Relaxed structures from a DFT study of the L12 Al3Sc(111) / 4 atomic planes of bcc W(110) / L12 Al3Sc(111) junction

They can include metastable forms and reference structures, such as a clean host or a free molecule. Learned potentials proposed many of the starting structures, and made any amorphous part.

The stack (90 Al, 30 Sc and 48 W atoms), relaxed in r2SCAN under constraints:
168
Lattice="5.6341 0 0 -2.8171 15.27 0 0 0 44" pbc="T T F"
Al 1.409 0.84 6.5
Al 4.226 0.84 6.5
Sc 0 3.385 6.5
Al 2.817 3.385 6.5
Al 1.409 5.93 6.5
Al 4.226 5.93 6.5
Al 0 8.475 6.5
Sc 2.817 8.475 6.5
Al -1.409 11.02 6.5
Al 1.409 11.02 6.5
Sc 0 13.565 6.5
Al 2.817 13.565 6.5
Al 0 1.69 8.863
Sc 2.817 1.69 8.863
Al 1.409 4.235 8.863
Al 4.226 4.235 8.863
Sc 0 6.78 8.863
Al 2.817 6.78 8.863
Al -1.409 9.325 8.863
Al 1.409 9.325 8.863
Al 0 11.87 8.863
Sc 2.817 11.87 8.863
Al -1.409 14.415 8.863
Al 1.409 14.415 8.863
Al 1.421 2.541 11.215
Al 4.236 2.542 11.212
Al 0.024 5.098 11.218
Sc 2.846 5.093 11.243
Al 1.42 7.641 11.243
Al 1.389 12.715 11.244
Al -0.012 15.252 11.218
Sc 2.804 15.259 11.24
Al -1.401 7.64 11.256
Sc -0.014 10.178 11.284
Al 2.806 10.176 11.264
Al -1.428 12.714 11.25
Al 1.371 0.849 13.559
Al 4.194 0.859 13.556
Sc 0.044 3.398 13.567
Al 2.859 3.432 13.573
Al 1.484 5.915 13.566
Al 4.277 5.931 13.625
Al 1.373 11.023 13.632
Al 2.765 13.61 13.61
Al 0.012 8.506 13.653
Sc 2.817 8.463 13.686
Al -1.426 11.024 13.686
Sc -0.053 13.574 13.652
Sc 2.742 1.714 15.819
Al -0.076 1.703 15.902
Sc 0.241 6.754 15.916
Sc 2.68 11.977 15.945
Al 1.611 4.212 16.022
Al 4.433 4.179 16.046
Al -1.581 14.52 16.121
Al 1.191 14.518 16.116
Al 3.057 6.646 16.153
Al -1.376 9.336 16.176
Al 1.425 9.374 16.169
Al -0.145 12.001 16.212
W 2.518 0.378 18.338
W 5.328 0.42 18.251
W 0.632 2.978 18.274
W 3.401 3.015 18.288
W 1.546 5.562 18.322
W 4.358 5.568 18.331
W -0.335 8.113 18.34
W 2.468 8.09 18.347
W 0.608 10.641 18.383
W 3.423 10.624 18.366
W -1.283 13.134 18.412
W 1.539 13.138 18.382
W 1.543 1.721 20.501
W 4.365 1.707 20.506
W -0.324 4.261 20.515
W 2.49 4.27 20.514
W 0.6 6.812 20.548
W 3.422 6.823 20.544
W -1.275 9.359 20.576
W 1.546 9.352 20.574
W -0.334 11.891 20.609
W 2.48 11.892 20.605
W -2.218 14.437 20.571
W 0.611 14.437 20.562
W 0.61 2.995 22.724
W 3.425 2.997 22.721
W 2.48 0.451 22.769
W 5.308 0.45 22.759
W 1.545 5.536 22.754
W 4.366 5.529 22.752
W -0.331 8.065 22.783
W 2.491 8.075 22.779
W 0.602 10.617 22.815
W 3.415 10.627 22.814
W -1.274 13.181 22.824
W 1.548 13.166 22.83
W 1.552 1.751 24.948
W 4.374 1.754 24.919
W 2.483 4.248 24.947
W -0.332 4.265 24.962
W 0.622 6.798 24.979
W 3.426 6.776 24.988
W -1.268 9.319 24.995
W 1.545 9.325 25.005
W -0.308 11.869 25.04
W 0.572 14.508 24.994
W 2.461 11.908 25.058
W -2.236 14.467 25.079
Al 3.223 2.882 27.118
Al 1.882 0.371 27.218
Al 4.653 0.368 27.211
Al 1.651 5.511 27.159
Al 4.453 5.546 27.152
Al 0.019 8.237 27.173
Al -1.366 10.71 27.277
Al 1.454 10.677 27.302
Sc 0.398 2.908 27.385
Sc 2.835 8.132 27.412
Al 3.139 13.191 27.433
Sc 0.321 13.174 27.512
Al 4.499 3.862 29.642
Sc 0.256 6.423 29.642
Al 0.307 1.277 29.719
Sc 3.124 1.313 29.68
Al 1.699 3.864 29.698
Al 3.061 6.381 29.675
Al -1.206 8.957 29.702
Al 1.588 8.973 29.76
Al 0.211 11.456 29.756
Sc 3.026 11.489 29.76
Al -1.124 14.029 29.776
Al 1.697 14.038 29.771
Sc 3.085 4.71 32.044
Al 1.681 2.173 32.085
Al 4.499 2.174 32.079
Al 0.265 4.712 32.064
Al -1.162 7.247 32.072
Al 1.652 7.247 32.085
Sc 0.225 9.795 32.085
Al 3.047 9.789 32.109
Al -1.165 12.345 32.116
Al 1.649 12.346 32.113
Sc -2.551 14.898 32.089
Al 0.265 14.905 32.111
Al 1.662 0.473 34.465
Al 4.479 0.473 34.465
Sc 0.253 3.018 34.465
Al 3.071 3.018 34.465
Al 1.662 5.563 34.465
Al 4.479 5.563 34.465
Al 0.253 8.108 34.465
Sc 3.071 8.108 34.465
Al -1.155 10.653 34.465
Al 1.662 10.653 34.465
Sc 0.253 13.198 34.465
Al 3.071 13.198 34.465
Al 0.253 1.323 36.828
Sc 3.071 1.323 36.828
Al 1.662 3.868 36.828
Al 4.479 3.868 36.828
Sc 0.253 6.413 36.828
Al 3.071 6.413 36.828
Al -1.155 8.958 36.828
Al 1.662 8.958 36.828
Al 0.253 11.503 36.828
Sc 3.071 11.503 36.828
Al -1.155 14.048 36.828
Al 1.662 14.048 36.828

The stack (90 Al, 30 Sc and 48 W atoms), relaxed in r2SCAN under constraints:
168
Lattice="5.6341 0 0 -2.8171 15.27 0 0 0 44" pbc="T T F"
Al 1.409 0.84 6.5
Al 4.226 0.84 6.5
Sc 0 3.385 6.5
Al 2.817 3.385 6.5
Al 1.409 5.93 6.5
Al 4.226 5.93 6.5
Al 0 8.475 6.5
Sc 2.817 8.475 6.5
Al -1.409 11.02 6.5
Al 1.409 11.02 6.5
Sc 0 13.565 6.5
Al 2.817 13.565 6.5
Al 0 1.69 8.863
Sc 2.817 1.69 8.863
Al 1.409 4.235 8.863
Al 4.226 4.235 8.863
Sc 0 6.78 8.863
Al 2.817 6.78 8.863
Al -1.409 9.325 8.863
Al 1.409 9.325 8.863
Al 0 11.87 8.863
Sc 2.817 11.87 8.863
Al -1.409 14.415 8.863
Al 1.409 14.415 8.863
Al 1.409 2.534 11.216
Al 4.219 2.536 11.221
Al 0.017 5.09 11.208
Sc 2.839 5.086 11.23
Al -1.391 7.639 11.241
Al 1.428 7.64 11.23
Al -0.023 15.258 11.242
Sc 0.005 10.18 11.276
Al 2.823 10.18 11.255
Al -1.421 12.72 11.256
Al 1.392 12.722 11.254
Sc 2.792 15.263 11.261
Al 1.472 5.918 13.53
Al 1.347 0.848 13.581
Al 4.181 0.864 13.635
Sc 0.013 3.396 13.559
Al 2.821 3.439 13.588
Al 4.274 5.932 13.589
Al 0.046 8.509 13.629
Al 1.409 11.02 13.641
Al 2.774 13.607 13.63
Sc 2.851 8.46 13.654
Al -1.385 11.009 13.656
Sc -0.049 13.573 13.683
Sc 2.609 1.756 15.884
Sc 0.261 6.762 15.875
Sc 2.814 11.93 15.936
Al 1.409 4.24 15.983
Al 4.27 4.229 15.964
Al -0.217 1.836 16.076
Al 3.077 6.622 16.079
Al -1.26 9.276 16.138
Al 1.537 9.326 16.143
Al -0.008 11.906 16.198
Al -1.549 14.511 16.158
Al 1.25 14.531 16.167
W 0.027 0.418 18.315
W 0.964 2.954 18.348
W 3.769 2.961 18.308
W -0.97 5.537 18.285
W 1.844 5.532 18.311
W -0.037 8.125 18.321
W 2.766 8.086 18.3
W -1.892 10.636 18.341
W 2.823 0.384 18.367
W 0.923 10.649 18.369
W -0.959 13.14 18.402
W 1.862 13.157 18.365
W -0.008 4.246 20.536
W 2.815 4.258 20.536
W 0.916 6.791 20.519
W 3.741 6.808 20.515
W -0.958 9.348 20.54
W 1.868 9.34 20.54
W 1.878 1.712 20.561
W 4.686 1.7 20.558
W -0.011 11.895 20.582
W 2.801 11.889 20.574
W -1.896 14.44 20.584
W 0.934 14.435 20.58
W 1.865 5.529 22.749
W -0.008 0.44 22.815
W 2.803 0.446 22.821
W 0.937 2.984 22.779
W 3.746 2.99 22.779
W -0.949 5.537 22.755
W -0.014 8.069 22.755
W 2.807 8.065 22.753
W -1.893 10.61 22.764
W 0.923 10.602 22.762
W -0.958 13.168 22.793
W 1.872 13.16 22.804
W 1.89 1.71 25.044
W 4.665 1.748 25.022
W -0.013 4.289 24.966
W 2.807 4.281 24.979
W 0.925 6.822 24.976
W 3.729 6.8 24.964
W -0.957 9.332 24.978
W 1.866 9.351 24.969
W -0.021 11.855 24.954
W 2.8 11.857 24.976
W 0.963 14.381 25.006
W -1.864 14.42 25.091
Al 1.149 10.732 27.141
Al 4.343 5.376 27.155
Al -0.073 8.064 27.153
Al 2.738 8.093 27.158
Al 2.481 13.249 27.234
Al -0.293 13.256 27.228
Al 0.088 2.909 27.263
Al 2.903 2.941 27.29
Al 1.227 0.435 27.433
Sc 1.527 5.481 27.403
Sc -1.661 10.706 27.401
Sc 4.045 0.451 27.511
Sc 4.113 7.195 29.643
Al -0.067 4.663 29.694
Al 1.307 7.235 29.673
Al -0.132 9.756 29.652
Al 2.666 9.754 29.705
Al -1.578 12.345 29.727
Sc 1.239 12.308 29.691
Sc 1.334 2.133 29.757
Al 4.149 2.166 29.751
Al 2.774 4.648 29.755
Al -0.151 14.855 29.772
Al 2.67 14.864 29.777
Sc 1.279 8.909 32.047
Al -0.106 1.277 32.117
Al 2.713 1.277 32.114
Al 1.316 3.832 32.108
Sc 4.138 3.826 32.083
Al -0.108 6.372 32.072
Al 2.713 6.373 32.085
Al -1.535 8.907 32.068
Al -0.136 11.447 32.083
Al 2.682 11.448 32.09
Sc -1.537 13.995 32.092
Al 1.28 13.987 32.114
Al 1.292 0.423 34.466
Sc 4.109 0.423 34.466
Al -0.116 2.968 34.466
Al 2.701 2.968 34.466
Sc 1.292 5.513 34.466
Al 4.109 5.513 34.466
Al -0.116 8.058 34.466
Al 2.701 8.058 34.466
Sc -1.525 10.603 34.466
Al 1.292 10.603 34.466
Al -0.116 13.148 34.466
Al 2.701 13.148 34.466
Sc 1.292 2.118 36.829
Al 4.109 2.118 36.829
Al -0.116 4.663 36.829
Al 2.701 4.663 36.829
Al 1.292 7.208 36.829
Sc 4.109 7.208 36.829
Al -0.116 9.753 36.829
Al 2.701 9.753 36.829
Al -1.525 12.298 36.829
Sc 1.292 12.298 36.829
Al -0.116 14.843 36.829
Al 2.701 14.843 36.829

One of the parted halves (45 Al, 15 Sc and 48 W atoms), relaxed in r2SCAN with the first 24 atoms held:
108
Lattice="5.6341 0 0 -2.8171 15.27 0 0 0 44" pbc="T T F"
Al 1.409 0.84 6.5
Al 4.226 0.84 6.5
Sc 0 3.385 6.5
Al 2.817 3.385 6.5
Al 1.409 5.93 6.5
Al 4.226 5.93 6.5
Al 0 8.475 6.5
Sc 2.817 8.475 6.5
Al -1.409 11.02 6.5
Al 1.409 11.02 6.5
Sc 0 13.565 6.5
Al 2.817 13.565 6.5
Al 0 1.69 8.863
Sc 2.817 1.69 8.863
Al 1.409 4.235 8.863
Al 4.226 4.235 8.863
Sc 0 6.78 8.863
Al 2.817 6.78 8.863
Al -1.409 9.325 8.863
Al 1.409 9.325 8.863
Al 0 11.87 8.863
Sc 2.817 11.87 8.863
Al -1.409 14.415 8.863
Al 1.409 14.415 8.863
Al 1.411 2.535 11.215
Al 4.221 2.536 11.219
Al 0.018 5.092 11.209
Sc 2.84 5.087 11.231
Al -1.392 7.64 11.246
Al 1.427 7.641 11.233
Al -0.022 15.258 11.239
Sc 0.003 10.179 11.279
Al 2.821 10.18 11.258
Al -1.422 12.717 11.257
Al 1.392 12.72 11.254
Sc 2.793 15.261 11.256
Al 1.472 5.919 13.534
Al 1.347 0.848 13.572
Al 4.181 0.864 13.62
Sc 0.016 3.398 13.559
Al 2.825 3.44 13.584
Al 4.274 5.935 13.597
Al 0.041 8.507 13.635
Al 1.404 11.019 13.643
Al 2.773 13.604 13.627
Sc 2.846 8.461 13.664
Al -1.391 11.011 13.661
Sc -0.05 13.573 13.68
Sc 2.616 1.746 15.867
Sc 0.265 6.761 15.887
Sc 2.8 11.932 15.942
Al -0.21 1.825 16.048
Al 1.439 4.239 15.981
Al 4.291 4.228 15.969
Al 3.08 6.625 16.101
Al -1.274 9.28 16.156
Al 1.526 9.332 16.158
Al -0.021 11.918 16.207
Al -1.548 14.507 16.151
Al 1.243 14.53 16.159
W -0.019 0.411 18.292
W 0.923 2.954 18.334
W 3.72 2.965 18.297
W -1.017 5.542 18.3
W 1.8 5.538 18.32
W -0.08 8.12 18.339
W 2.724 8.084 18.324
W 2.779 0.375 18.354
W -1.941 10.626 18.357
W 0.874 10.641 18.387
W -1.007 13.13 18.407
W 1.814 13.144 18.369
W 1.827 1.71 20.538
W 4.639 1.699 20.533
W -0.057 4.25 20.531
W 2.766 4.258 20.533
W 0.87 6.792 20.537
W 3.693 6.806 20.533
W -1.003 9.344 20.567
W 1.823 9.339 20.565
W -0.061 11.884 20.596
W 2.755 11.883 20.592
W -1.943 14.431 20.572
W 0.885 14.427 20.569
W -0.059 0.438 22.789
W 2.759 0.437 22.793
W 0.88 2.981 22.774
W 3.698 2.979 22.772
W -0.996 5.523 22.774
W 1.822 5.522 22.774
W -0.059 8.064 22.791
W 2.758 8.065 22.789
W -1.939 10.613 22.815
W 0.877 10.609 22.812
W -0.998 13.163 22.813
W 1.818 13.158 22.816
W 1.819 1.712 24.935
W 4.64 1.714 24.935
W -0.06 4.255 24.926
W 2.758 4.25 24.926
W 0.883 6.792 24.935
W 3.695 6.789 24.936
W -1 9.331 24.951
W 1.818 9.335 24.955
W -0.06 11.886 24.966
W 2.757 11.887 24.962
W -1.938 14.438 24.955
W 0.879 14.441 24.952

One of the parted halves (45 Al and 15 Sc atoms), relaxed in r2SCAN with the first 24 atoms held:
60
Lattice="5.6341 0 0 -2.8171 15.27 0 0 0 44" pbc="T T F"
Al 1.662 0.473 34.465
Al 4.479 0.473 34.465
Sc 0.253 3.018 34.465
Al 3.071 3.018 34.465
Al 1.662 5.563 34.465
Al 4.479 5.563 34.465
Al 0.253 8.108 34.465
Sc 3.071 8.108 34.465
Al -1.155 10.653 34.465
Al 1.662 10.653 34.465
Sc 0.253 13.198 34.465
Al 3.071 13.198 34.465
Al 0.253 1.323 36.828
Sc 3.071 1.323 36.828
Al 1.662 3.868 36.828
Al 4.479 3.868 36.828
Sc 0.253 6.413 36.828
Al 3.071 6.413 36.828
Al -1.155 8.958 36.828
Al 1.662 8.958 36.828
Al 0.253 11.503 36.828
Sc 3.071 11.503 36.828
Al -1.155 14.048 36.828
Al 1.662 14.048 36.828
Al 1.647 0.431 27.227
Al 4.493 0.428 27.231
Al 1.676 5.519 27.232
Al 4.464 5.521 27.228
Al -1.141 10.608 27.232
Al 1.647 10.611 27.228
Al 3.067 3.038 27.259
Al 0.251 8.128 27.26
Al 3.068 13.218 27.259
Sc 0.252 2.986 27.392
Sc 3.07 8.076 27.392
Sc 0.253 13.166 27.392
Al 0.254 1.278 29.686
Sc 3.071 1.31 29.747
Al 1.679 3.868 29.684
Al 4.463 3.867 29.685
Sc 0.254 6.399 29.748
Al 3.071 6.368 29.687
Al -1.138 8.957 29.684
Al 1.646 8.957 29.685
Al 0.254 11.458 29.686
Sc 3.072 11.489 29.748
Al -1.171 14.047 29.684
Al 1.679 14.047 29.684
Al 1.659 2.165 32.092
Al 4.483 2.165 32.092
Al 0.253 4.702 32.091
Sc 3.071 4.708 32.077
Al -1.159 7.255 32.092
Al 1.666 7.255 32.092
Sc 0.253 9.798 32.077
Al 3.07 9.792 32.091
Al -1.151 12.345 32.092
Al 1.659 12.345 32.092
Sc -2.564 14.888 32.077
Al 0.253 14.882 32.091
